Relaxed structures from a DFT study of an adlayer of CH on Al-terminated γ-TiAl(110)

They can include metastable forms and reference structures, such as a clean host or a free molecule. Learned potentials proposed many of the starting structures, and made any amorphous part.

A slab (Al48C9H9Ti36), relaxed in rev-vdW-DF2 with the first 48 atoms held:
102
Lattice="12.1905 0 0 -4.0635 11.2331 0 0 0 25" pbc="T T F"
Al 0 1.404 6
Al 4.064 1.404 6
Al 8.127 1.404 6
Al 0 4.212 6
Al 4.064 4.212 6
Al 8.127 4.212 6
Al 0 7.021 6
Al 4.064 7.021 6
Al 8.127 7.021 6
Al 0 9.829 6
Al 4.064 9.829 6
Al 8.127 9.829 6
Ti 2.032 0 7.404
Ti 6.095 0 7.404
Ti 10.159 0 7.404
Ti 2.032 2.808 7.404
Ti 6.095 2.808 7.404
Ti 10.159 2.808 7.404
Ti -2.032 5.617 7.404
Ti 2.032 5.617 7.404
Ti 6.095 5.617 7.404
Ti -2.032 8.425 7.404
Ti 2.032 8.425 7.404
Ti 6.095 8.425 7.404
Al 0 1.404 8.808
Al 4.064 1.404 8.808
Al 8.127 1.404 8.808
Al 0 4.212 8.808
Al 4.064 4.212 8.808
Al 8.127 4.212 8.808
Al 0 7.021 8.808
Al 4.064 7.021 8.808
Al 8.127 7.021 8.808
Al 0 9.829 8.808
Al 4.064 9.829 8.808
Al 8.127 9.829 8.808
Ti 2.032 0 10.212
Ti 6.095 0 10.212
Ti 10.159 0 10.212
Ti 2.032 2.808 10.212
Ti 6.095 2.808 10.212
Ti 10.159 2.808 10.212
Ti -2.032 5.617 10.212
Ti 2.032 5.617 10.212
Ti 6.095 5.617 10.212
Ti -2.032 8.425 10.212
Ti 2.032 8.425 10.212
Ti 6.095 8.425 10.212
Al 4.07 1.42 11.559
Al 8.132 4.168 11.576
Al 4.07 4.276 11.615
Al -0.005 6.982 11.611
Al 8.135 7.067 11.564
Al -0.007 9.799 11.579
Al 8.128 9.859 11.629
Al -0.011 1.429 11.676
Al 8.119 1.382 11.682
Al -0.015 4.204 11.692
Al 4.083 7.028 11.689
Al 4.074 9.831 11.691
Ti 2.107 0.007 13.048
Ti 2.117 2.808 13.003
Ti 6.239 5.614 12.969
Ti 10.013 5.647 13.04
Ti -2.01 8.453 12.996
Ti 1.915 11.23 13.019
Ti 6.02 2.791 13.053
Ti 6.157 8.453 13.065
Ti 10.179 2.828 13.211
Ti 2.081 5.649 13.248
Ti 1.958 8.444 13.157
Ti 10.113 0.012 13.267
Al 4.05 1.439 14.29
Al 8.096 4.191 14.341
Al -0.082 6.924 14.338
Al -0.027 9.785 14.312
Al 0.107 4.253 14.427
Al 4.118 4.254 14.409
Al 8.086 7.092 14.354
Al 8.164 9.847 14.394
Al 0.101 1.391 14.5
Al 7.984 1.491 14.507
Al 4.463 7.037 14.536
Al 4.041 9.683 14.55
C 5.992 1.305 14.721
C 2.094 1.749 14.743
C 6.102 4.526 14.684
C -2.095 6.806 14.711
C -1.999 9.809 14.712
C 1.985 9.628 14.788
C 9.164 0.029 15.092
C 11.075 2.852 15.074
C 3.025 5.806 15.067
H 5.965 1.265 15.829
H 2.129 1.563 15.833
H 6.135 4.386 15.781
H -2.109 7.079 15.783
H -2.01 9.76 15.821
H 1.949 9.982 15.833
H 9.592 0.054 16.104
H 10.639 2.843 16.081
H 2.592 5.837 16.075

A slab (Al48C9H9Ti36), relaxed in rev-vdW-DF2 with the first 48 atoms held:
102
Lattice="12.1905 0 0 -4.0635 11.2331 0 0 0 25" pbc="T T F"
Al 0 1.404 6
Al 4.064 1.404 6
Al 8.127 1.404 6
Al 0 4.212 6
Al 4.064 4.212 6
Al 8.127 4.212 6
Al 0 7.021 6
Al 4.064 7.021 6
Al 8.127 7.021 6
Al 0 9.829 6
Al 4.064 9.829 6
Al 8.127 9.829 6
Ti 2.032 0 7.404
Ti 6.095 0 7.404
Ti 10.159 0 7.404
Ti 2.032 2.808 7.404
Ti 6.095 2.808 7.404
Ti 10.159 2.808 7.404
Ti -2.032 5.617 7.404
Ti 2.032 5.617 7.404
Ti 6.095 5.617 7.404
Ti -2.032 8.425 7.404
Ti 2.032 8.425 7.404
Ti 6.095 8.425 7.404
Al 0 1.404 8.808
Al 4.064 1.404 8.808
Al 8.127 1.404 8.808
Al 0 4.212 8.808
Al 4.064 4.212 8.808
Al 8.127 4.212 8.808
Al 0 7.021 8.808
Al 4.064 7.021 8.808
Al 8.127 7.021 8.808
Al 0 9.829 8.808
Al 4.064 9.829 8.808
Al 8.127 9.829 8.808
Ti 2.032 0 10.212
Ti 6.095 0 10.212
Ti 10.159 0 10.212
Ti 2.032 2.808 10.212
Ti 6.095 2.808 10.212
Ti 10.159 2.808 10.212
Ti -2.032 5.617 10.212
Ti 2.032 5.617 10.212
Ti 6.095 5.617 10.212
Ti -2.032 8.425 10.212
Ti 2.032 8.425 10.212
Ti 6.095 8.425 10.212
Al 4.069 1.427 11.561
Al 8.134 4.175 11.595
Al 4.062 4.267 11.616
Al 0.011 6.982 11.604
Al 8.134 7.072 11.615
Al -0.003 9.825 11.573
Al -0.017 1.426 11.657
Al 8.113 1.395 11.677
Al -0.009 4.213 11.676
Al 4.068 7.035 11.678
Al 4.079 9.837 11.681
Al 8.126 9.841 11.662
Ti 6.191 5.618 12.949
Ti 2.092 2.794 12.966
Ti -1.961 8.449 12.984
Ti 1.91 11.227 12.994
Ti 2.091 0.008 13.051
Ti 6.013 2.854 13.066
Ti 10.046 5.656 13.085
Ti 1.955 8.462 13.114
Ti 10.105 0.032 13.175
Ti 10.209 2.826 13.187
Ti 2.095 5.646 13.23
Ti 6.198 8.432 13.212
Al 4.102 1.449 14.343
Al 8.082 4.146 14.349
Al -0.002 6.963 14.332
Al -0.003 9.848 14.321
Al 7.896 1.453 14.437
Al 0.161 4.268 14.43
Al 4.265 7.067 14.436
Al 0.078 1.426 14.498
Al 4.126 4.19 14.464
Al 8.19 6.928 14.492
Al 4.005 9.772 14.508
Al 8.23 9.947 14.505
C 2.094 1.777 14.7
C 6.108 4.546 14.697
C -1.985 6.854 14.727
C -1.96 9.778 14.706
C 1.99 9.862 14.724
C 9.18 0.087 15.035
C 11.087 2.93 15.065
C 2.977 5.699 15.078
C 7.074 8.432 15.086
H 2.12 1.583 15.79
H 6.126 4.529 15.801
H -1.992 7.182 15.783
H -1.939 9.681 15.812
H 1.935 10.004 15.818
H 9.626 0.149 16.037
H 10.61 2.924 16.053
H 2.624 5.753 16.116
H 6.688 8.469 16.114

A slab (Al48C9H9Ti36), relaxed in rev-vdW-DF2 with the first 48 atoms held:
102
Lattice="12.1905 0 0 -4.0635 11.2331 0 0 0 25" pbc="T T F"
Al 0 1.404 6
Al 4.064 1.404 6
Al 8.127 1.404 6
Al 0 4.212 6
Al 4.064 4.212 6
Al 8.127 4.212 6
Al 0 7.021 6
Al 4.064 7.021 6
Al 8.127 7.021 6
Al 0 9.829 6
Al 4.064 9.829 6
Al 8.127 9.829 6
Ti 2.032 0 7.404
Ti 6.095 0 7.404
Ti 10.159 0 7.404
Ti 2.032 2.808 7.404
Ti 6.095 2.808 7.404
Ti 10.159 2.808 7.404
Ti -2.032 5.617 7.404
Ti 2.032 5.617 7.404
Ti 6.095 5.617 7.404
Ti -2.032 8.425 7.404
Ti 2.032 8.425 7.404
Ti 6.095 8.425 7.404
Al 0 1.404 8.808
Al 4.064 1.404 8.808
Al 8.127 1.404 8.808
Al 0 4.212 8.808
Al 4.064 4.212 8.808
Al 8.127 4.212 8.808
Al 0 7.021 8.808
Al 4.064 7.021 8.808
Al 8.127 7.021 8.808
Al 0 9.829 8.808
Al 4.064 9.829 8.808
Al 8.127 9.829 8.808
Ti 2.032 0 10.212
Ti 6.095 0 10.212
Ti 10.159 0 10.212
Ti 2.032 2.808 10.212
Ti 6.095 2.808 10.212
Ti 10.159 2.808 10.212
Ti -2.032 5.617 10.212
Ti 2.032 5.617 10.212
Ti 6.095 5.617 10.212
Ti -2.032 8.425 10.212
Ti 2.032 8.425 10.212
Ti 6.095 8.425 10.212
Al 0.002 1.409 11.629
Al 4.056 1.437 11.587
Al 8.114 1.36 11.636
Al 0 4.195 11.629
Al 4.057 4.246 11.645
Al 8.131 4.196 11.563
Al 0 6.98 11.589
Al 8.136 7.076 11.617
Al 0.007 9.823 11.569
Al 4.076 7.012 11.688
Al 4.069 9.809 11.694
Al 8.124 9.854 11.684
Ti 5.989 0.027 13.002
Ti 2.051 2.814 13.039
Ti 6.124 2.829 13.031
Ti 10.093 2.817 13.05
Ti 6.198 5.59 13
Ti 10.088 5.606 13.035
Ti -1.944 8.401 12.971
Ti 1.94 8.424 13.138
Ti -1.937 11.195 13.138
Ti 10.074 0.03 13.226
Ti 2.045 5.617 13.215
Ti 6.196 8.437 13.23
Al 0.052 1.449 14.297
Al 4.016 1.498 14.34
Al 8.113 4.195 14.327
Al -0.033 6.908 14.304
Al 0.017 9.814 14.308
Al -0.014 4.128 14.375
Al 8.218 6.999 14.435
Al 7.986 1.439 14.455
Al 4.086 4.204 14.461
Al 4.316 7.024 14.473
Al 3.996 9.694 14.533
Al 8.235 10.008 14.55
C 5.996 1.298 14.688
C 10.131 3.952 14.731
C 6.097 4.561 14.739
C -1.991 7.074 14.681
C 1.97 9.624 14.783
C -1.929 9.957 14.765
C 9.163 -0.001 15.085
C 2.931 5.767 15.056
C 7.111 8.492 15.099
H 5.992 1.278 15.797
H 10.14 4.206 15.806
H 6.126 4.381 15.83
H -1.989 7.156 15.789
H -1.923 9.612 15.814
H 1.942 9.982 15.827
H 9.617 0.022 16.084
H 2.523 5.748 16.075
H 6.692 8.464 16.113

A slab (Al48C9H9Ti36), relaxed in rev-vdW-DF2 with the first 48 atoms held:
102
Lattice="12.1905 0 0 -4.0635 11.2331 0 0 0 25" pbc="T T F"
Al 0 1.404 6
Al 4.064 1.404 6
Al 8.127 1.404 6
Al 0 4.212 6
Al 4.064 4.212 6
Al 8.127 4.212 6
Al 0 7.021 6
Al 4.064 7.021 6
Al 8.127 7.021 6
Al 0 9.829 6
Al 4.064 9.829 6
Al 8.127 9.829 6
Ti 2.032 0 7.404
Ti 6.095 0 7.404
Ti 10.159 0 7.404
Ti 2.032 2.808 7.404
Ti 6.095 2.808 7.404
Ti 10.159 2.808 7.404
Ti -2.032 5.617 7.404
Ti 2.032 5.617 7.404
Ti 6.095 5.617 7.404
Ti -2.032 8.425 7.404
Ti 2.032 8.425 7.404
Ti 6.095 8.425 7.404
Al 0 1.404 8.808
Al 4.064 1.404 8.808
Al 8.127 1.404 8.808
Al 0 4.212 8.808
Al 4.064 4.212 8.808
Al 8.127 4.212 8.808
Al 0 7.021 8.808
Al 4.064 7.021 8.808
Al 8.127 7.021 8.808
Al 0 9.829 8.808
Al 4.064 9.829 8.808
Al 8.127 9.829 8.808
Ti 2.032 0 10.212
Ti 6.095 0 10.212
Ti 10.159 0 10.212
Ti 2.032 2.808 10.212
Ti 6.095 2.808 10.212
Ti 10.159 2.808 10.212
Ti -2.032 5.617 10.212
Ti 2.032 5.617 10.212
Ti 6.095 5.617 10.212
Ti -2.032 8.425 10.212
Ti 2.032 8.425 10.212
Ti 6.095 8.425 10.212
Al -0.001 1.406 11.634
Al 4.059 1.453 11.583
Al -0.011 4.209 11.627
Al 8.14 4.18 11.579
Al 0.008 6.992 11.59
Al 8.131 7.086 11.607
Al -0.001 9.832 11.551
Al 8.134 1.37 11.669
Al 4.059 4.259 11.65
Al 4.057 7.011 11.687
Al 4.071 9.824 11.69
Al 8.138 9.843 11.674
Ti 2.117 0.049 13.023
Ti 5.991 0.033 12.98
Ti 6.208 5.607 12.987
Ti 10.065 5.615 13.009
Ti -1.929 8.413 12.988
Ti 2.024 2.813 13.091
Ti 6.093 2.817 13.091
Ti 10.151 2.83 13.1
Ti 1.924 8.48 13.094
Ti 2.028 5.64 13.229
Ti 6.154 8.429 13.185
Ti 6.042 11.214 13.302
Al 4.045 1.452 14.315
Al 8.133 4.224 14.327
Al -0.042 6.974 14.323
Al -0.078 9.854 14.322
Al 0.048 1.395 14.372
Al -0.055 4.245 14.354
Al 4.163 4.24 14.433
Al 4.221 7.029 14.445
Al 8.175 7.061 14.416
Al 8.001 1.453 14.486
Al 8.421 9.912 14.465
Al 3.956 9.691 14.552
C 6.011 1.308 14.709
C 6.147 4.595 14.745
C -2.026 7.25 14.684
C 1.916 9.657 14.74
C 2.059 1.565 14.752
C 10.128 4.057 14.756
C 7.068 8.611 15.032
C 2.941 5.663 15.077
C 5.051 11.223 15.127
H 5.999 1.194 15.811
H 2.067 1.43 15.846
H 10.127 4.268 15.841
H 6.162 4.459 15.842
H -1.993 7.127 15.784
H 1.884 9.993 15.793
H 6.629 8.66 16.036
H 2.522 5.653 16.09
H 5.534 11.22 16.113

A slab (Al48C12H12Ti36), relaxed in rev-vdW-DF2 with the first 48 atoms held:
108
Lattice="12.1905 0 0 -4.0635 11.2331 0 0 0 25" pbc="T T F"
Al 0 1.404 6
Al 4.064 1.404 6
Al 8.127 1.404 6
Al 0 4.212 6
Al 4.064 4.212 6
Al 8.127 4.212 6
Al 0 7.021 6
Al 4.064 7.021 6
Al 8.127 7.021 6
Al 0 9.829 6
Al 4.064 9.829 6
Al 8.127 9.829 6
Ti 2.032 0 7.404
Ti 6.095 0 7.404
Ti 10.159 0 7.404
Ti 2.032 2.808 7.404
Ti 6.095 2.808 7.404
Ti 10.159 2.808 7.404
Ti -2.032 5.617 7.404
Ti 2.032 5.617 7.404
Ti 6.095 5.617 7.404
Ti -2.032 8.425 7.404
Ti 2.032 8.425 7.404
Ti 6.095 8.425 7.404
Al 0 1.404 8.808
Al 4.064 1.404 8.808
Al 8.127 1.404 8.808
Al 0 4.212 8.808
Al 4.064 4.212 8.808
Al 8.127 4.212 8.808
Al 0 7.021 8.808
Al 4.064 7.021 8.808
Al 8.127 7.021 8.808
Al 0 9.829 8.808
Al 4.064 9.829 8.808
Al 8.127 9.829 8.808
Ti 2.032 0 10.212
Ti 6.095 0 10.212
Ti 10.159 0 10.212
Ti 2.032 2.808 10.212
Ti 6.095 2.808 10.212
Ti 10.159 2.808 10.212
Ti -2.032 5.617 10.212
Ti 2.032 5.617 10.212
Ti 6.095 5.617 10.212
Ti -2.032 8.425 10.212
Ti 2.032 8.425 10.212
Ti 6.095 8.425 10.212
Al -0.034 1.461 11.56
Al 4.068 4.149 11.648
Al 0.007 4.288 11.604
Al 4.057 7.025 11.577
Al 8.111 6.98 11.585
Al 8.094 9.839 11.591
Al 4.089 1.345 11.663
Al 8.113 1.403 11.683
Al 8.051 4.201 11.68
Al 0.02 7.029 11.654
Al 4.15 9.805 11.681
Al 0.004 9.857 11.711
Ti 1.947 2.846 12.84
Ti -2.109 8.437 12.82
Ti 1.827 0.113 12.925
Ti 10.122 5.547 12.869
Ti 10.234 0.088 13.017
Ti 10.214 2.868 12.984
Ti 2.119 5.634 13.228
Ti 6.263 8.379 13.16
Ti 6.127 2.707 13.272
Ti 2.196 10.946 13.369
Ti 5.504 5.599 13.508
Ti 1.123 8.423 13.951
Al 3.777 7.518 14.122
Al 4.099 1.133 14.315
Al 0.195 1.723 14.427
Al 8.371 1.489 14.493
Al 3.738 3.725 14.539
Al 8.024 4.532 14.468
Al 0.005 4.682 14.486
Al 8.516 7.173 14.457
Al 8.352 9.844 14.457
Al 4.524 10.068 14.602
C 10.411 1.746 14.711
C 1.507 3.416 14.796
C 10.138 4.995 14.807
C 3.832 5.659 14.804
C 6.911 6.247 14.827
C 2.878 9.105 14.827
C 6.441 9.643 14.822
C 1.441 0.196 14.934
Al -1.108 7.047 14.946
Al -1.157 9.878 14.901
C 0.792 6.541 14.956
C 0.663 10.564 14.962
C 7.11 2.896 15.074
C -2.452 8.415 15.506
H 10.338 1.621 15.813
H 6.443 6.358 15.821
H 1.775 3.434 15.875
H 10.066 4.678 15.867
H 3.663 5.864 15.884
H 1.392 6.535 15.888
H 2.464 9.079 15.855
H 6.447 9.762 15.929
H 1.245 10.671 15.897
H 1.529 0.402 16.02
H 6.666 2.864 16.079
H -2.922 8.552 16.5

A slab (Al48C12H12Ti36), relaxed in rev-vdW-DF2 with the first 48 atoms held:
108
Lattice="12.1905 0 0 -4.0635 11.2331 0 0 0 25" pbc="T T F"
Al 0 1.404 6
Al 4.064 1.404 6
Al 8.127 1.404 6
Al 0 4.212 6
Al 4.064 4.212 6
Al 8.127 4.212 6
Al 0 7.021 6
Al 4.064 7.021 6
Al 8.127 7.021 6
Al 0 9.829 6
Al 4.064 9.829 6
Al 8.127 9.829 6
Ti 2.032 0 7.404
Ti 6.095 0 7.404
Ti 10.159 0 7.404
Ti 2.032 2.808 7.404
Ti 6.095 2.808 7.404
Ti 10.159 2.808 7.404
Ti -2.032 5.617 7.404
Ti 2.032 5.617 7.404
Ti 6.095 5.617 7.404
Ti -2.032 8.425 7.404
Ti 2.032 8.425 7.404
Ti 6.095 8.425 7.404
Al 0 1.404 8.808
Al 4.064 1.404 8.808
Al 8.127 1.404 8.808
Al 0 4.212 8.808
Al 4.064 4.212 8.808
Al 8.127 4.212 8.808
Al 0 7.021 8.808
Al 4.064 7.021 8.808
Al 8.127 7.021 8.808
Al 0 9.829 8.808
Al 4.064 9.829 8.808
Al 8.127 9.829 8.808
Ti 2.032 0 10.212
Ti 6.095 0 10.212
Ti 10.159 0 10.212
Ti 2.032 2.808 10.212
Ti 6.095 2.808 10.212
Ti 10.159 2.808 10.212
Ti -2.032 5.617 10.212
Ti 2.032 5.617 10.212
Ti 6.095 5.617 10.212
Ti -2.032 8.425 10.212
Ti 2.032 8.425 10.212
Ti 6.095 8.425 10.212
Al -0.036 1.461 11.569
Al 0.007 4.28 11.624
Al 0.046 7.021 11.63
Al 4.063 7.017 11.576
Al 8.104 6.978 11.575
Al 8.073 9.841 11.599
Al 4.096 1.335 11.665
Al 8.101 1.411 11.686
Al 4.056 4.156 11.656
Al 8.061 4.212 11.666
Al 4.147 9.811 11.686
Al 0.028 9.866 11.673
Ti -2.061 8.445 12.718
Ti 1.974 2.79 12.841
Ti 1.816 0.08 12.947
Ti 10.138 5.594 12.898
Ti 10.225 0.098 13.023
Ti 10.188 2.889 12.981
Ti 2.054 5.62 13.245
Ti 6.272 8.358 13.216
Ti 6.09 2.735 13.258
Ti 2.146 10.957 13.375
Ti 5.419 5.607 13.57
Ti 1.009 8.455 13.971
Al 3.695 7.538 14.09
Al 4.052 1.142 14.334
Al 0.164 1.754 14.426
Al 8.005 4.606 14.417
Al 8.321 1.53 14.479
Al 8.564 7.264 14.549
Al 3.666 3.733 14.586
Al -0.047 4.746 14.571
Al 8.347 9.824 14.577
Al 4.479 10.092 14.585
C 10.372 1.768 14.705
C 6.909 6.346 14.713
C 1.436 3.449 14.793
C 10.088 5.043 14.835
C 3.754 5.682 14.829
C 2.817 9.139 14.771
C 6.399 9.686 14.827
C 1.417 0.223 14.942
C 7.075 2.988 15.045
C 0.729 6.593 15.018
Al -1.236 9.846 15.014
C 0.592 10.573 14.983
Al -1.168 7.143 15.053
H 6.385 6.423 15.688
H 10.306 1.627 15.805
C -2.539 8.452 15.817
H 2.404 9.089 15.801
H 1.747 3.433 15.864
H 9.99 4.723 15.891
H 3.551 5.893 15.9
H 1.356 6.61 15.93
H 6.386 9.825 15.933
H 1.196 10.679 15.904
H 1.527 0.461 16.02
H 6.641 2.957 16.055
H -2.878 8.48 16.871

A slab (Al48C12H12Ti36), relaxed in rev-vdW-DF2 with the first 48 atoms held:
108
Lattice="12.1905 0 0 -4.0635 11.2331 0 0 0 25" pbc="T T F"
Al 0 1.404 6
Al 4.064 1.404 6
Al 8.127 1.404 6
Al 0 4.212 6
Al 4.064 4.212 6
Al 8.127 4.212 6
Al 0 7.021 6
Al 4.064 7.021 6
Al 8.127 7.021 6
Al 0 9.829 6
Al 4.064 9.829 6
Al 8.127 9.829 6
Ti 2.032 0 7.404
Ti 6.095 0 7.404
Ti 10.159 0 7.404
Ti 2.032 2.808 7.404
Ti 6.095 2.808 7.404
Ti 10.159 2.808 7.404
Ti -2.032 5.617 7.404
Ti 2.032 5.617 7.404
Ti 6.095 5.617 7.404
Ti -2.032 8.425 7.404
Ti 2.032 8.425 7.404
Ti 6.095 8.425 7.404
Al 0 1.404 8.808
Al 4.064 1.404 8.808
Al 8.127 1.404 8.808
Al 0 4.212 8.808
Al 4.064 4.212 8.808
Al 8.127 4.212 8.808
Al 0 7.021 8.808
Al 4.064 7.021 8.808
Al 8.127 7.021 8.808
Al 0 9.829 8.808
Al 4.064 9.829 8.808
Al 8.127 9.829 8.808
Ti 2.032 0 10.212
Ti 6.095 0 10.212
Ti 10.159 0 10.212
Ti 2.032 2.808 10.212
Ti 6.095 2.808 10.212
Ti 10.159 2.808 10.212
Ti -2.032 5.617 10.212
Ti 2.032 5.617 10.212
Ti 6.095 5.617 10.212
Ti -2.032 8.425 10.212
Ti 2.032 8.425 10.212
Ti 6.095 8.425 10.212
Al 4.099 7.021 11.537
Al 0.013 1.473 11.562
Al 0.017 4.287 11.587
Al 0.005 7.022 11.608
Al 8.138 9.837 11.577
Al 8.123 1.413 11.723
Al 4.111 4.187 11.7
Al 8.058 4.204 11.668
Al 8.025 6.978 11.665
Al -0.035 9.829 11.658
Al 4.088 9.875 11.683
Al 4.084 1.363 11.755
Ti 1.94 2.962 12.843
Ti 10.146 5.539 12.835
Ti 1.907 0.088 12.906
Ti -2.157 8.324 12.888
Ti 10.331 0.128 12.987
Ti 10.224 2.884 13.039
Ti 6.149 8.616 13.093
Ti 2.144 5.776 13.217
Ti 5.972 2.669 13.359
Ti 2.195 11.082 13.41
Ti 5.628 5.76 13.625
Ti 0.885 8.356 13.898
Al 3.657 7.704 13.992
Al 0.313 1.649 14.385
Al 8.278 4.303 14.441
Al 8.138 7.092 14.429
Al 8.404 9.862 14.419
Al 0.116 4.659 14.477
Al 3.984 0.89 14.622
Al 8.489 1.64 14.614
Al 3.695 3.902 14.644
C 10.549 1.545 14.717
Al 4.481 9.95 14.719
C 1.607 3.374 14.825
C 10.311 4.853 14.774
C 3.873 5.858 14.761
C 6.479 9.757 14.801
C 1.735 0.2 14.976
C 0.744 6.554 14.984
Al -1.242 6.887 14.988
Al -1.226 9.702 14.961
C 0.696 10.22 14.959
C 7.034 5.636 15.116
C 7.382 0.186 15.2
C 4.92 2.497 15.172
C -2.628 8.29 15.406
H 10.471 1.373 15.814
H 10.205 4.515 15.825
H 3.791 6.091 15.846
H 1.757 3.394 15.926
H 1.353 6.63 15.909
H 1.259 10.132 15.908
H 6.492 10.051 15.873
H 1.691 0.54 16.032
H 5.522 2.547 16.092
H 6.622 5.599 16.135
H 6.861 0.215 16.166
H 9.092 8.383 16.405

A slab (Al48C15H15Ti36), relaxed in rev-vdW-DF2 with the first 48 atoms held:
114
Lattice="12.1905 0 0 -4.0635 11.2331 0 0 0 25" pbc="T T F"
Al 0 1.404 6
Al 4.064 1.404 6
Al 8.127 1.404 6
Al 0 4.212 6
Al 4.064 4.212 6
Al 8.127 4.212 6
Al 0 7.021 6
Al 4.064 7.021 6
Al 8.127 7.021 6
Al 0 9.829 6
Al 4.064 9.829 6
Al 8.127 9.829 6
Ti 2.032 0 7.404
Ti 6.095 0 7.404
Ti 10.159 0 7.404
Ti 2.032 2.808 7.404
Ti 6.095 2.808 7.404
Ti 10.159 2.808 7.404
Ti -2.032 5.617 7.404
Ti 2.032 5.617 7.404
Ti 6.095 5.617 7.404
Ti -2.032 8.425 7.404
Ti 2.032 8.425 7.404
Ti 6.095 8.425 7.404
Al 0 1.404 8.808
Al 4.064 1.404 8.808
Al 8.127 1.404 8.808
Al 0 4.212 8.808
Al 4.064 4.212 8.808
Al 8.127 4.212 8.808
Al 0 7.021 8.808
Al 4.064 7.021 8.808
Al 8.127 7.021 8.808
Al 0 9.829 8.808
Al 4.064 9.829 8.808
Al 8.127 9.829 8.808
Ti 2.032 0 10.212
Ti 6.095 0 10.212
Ti 10.159 0 10.212
Ti 2.032 2.808 10.212
Ti 6.095 2.808 10.212
Ti 10.159 2.808 10.212
Ti -2.032 5.617 10.212
Ti 2.032 5.617 10.212
Ti 6.095 5.617 10.212
Ti -2.032 8.425 10.212
Ti 2.032 8.425 10.212
Ti 6.095 8.425 10.212
Al 4.045 7.052 11.439
Al 8.131 9.82 11.518
Al -0.066 1.525 11.606
Al 0.036 7.018 11.613
Al 8.131 6.993 11.579
Al 0.012 9.868 11.627
Al 8.117 1.362 11.696
Al 4.069 4.135 11.667
Al 8.115 4.215 11.679
Al -0.063 4.256 11.717
Al 4.135 9.847 11.717
Al 4.133 1.364 11.753
Ti -2.006 8.481 12.708
Ti 1.825 0.192 12.942
Ti 10.13 5.661 12.925
Ti 10.355 0.057 12.989
Ti 1.986 2.882 12.973
Ti 6.293 8.37 13.11
Ti 2.036 5.73 13.258
Ti 5.409 5.778 13.35
Ti 1.941 10.905 13.391
Ti 6.1 2.743 13.492
Al 3.617 7.781 13.84
Ti 0.887 8.431 13.965
Ti 9.913 3.048 14.051
Al 7.805 4.809 14.296
Al 8.44 9.838 14.342
Al 8.037 1.081 14.389
Al -0.061 1.468 14.494
Al 4 1.053 14.614
Al 3.893 4.015 14.605
Al 8.513 7.284 14.646
C 1.934 3.859 14.683
Al 0.03 4.638 14.731
C 3.848 5.986 14.67
C 6.756 6.481 14.692
Al 4.827 9.914 14.671
C 1.929 0.84 14.813
C 10.034 0.813 14.773
C 7.851 2.959 14.883
C 9.757 5.448 14.873
C 2.797 9.293 14.875
C 6.648 9.305 14.878
Al -1.306 9.854 14.989
C 0.687 6.566 15.069
Al -1.201 7.17 15.115
C 0.518 10.417 15.069
C 5.034 2.579 15.24
C 3.181 10.703 15.287
C -0.816 3.035 15.45
H 3.661 6.214 15.742
H 6.261 6.6 15.67
H 2.282 8.786 15.726
H 1.9 3.877 15.793
C -2.597 8.563 15.813
H 10.092 0.823 15.874
H 1.875 1.136 15.88
H 9.696 5.133 15.931
H 7.72 2.924 15.986
H 1.336 6.583 15.969
H 6.758 9.54 15.957
H 1.024 10.41 16.045
H 5.46 2.588 16.253
H 2.829 11.001 16.283
H 11.138 2.885 16.517
H -2.983 8.626 16.849
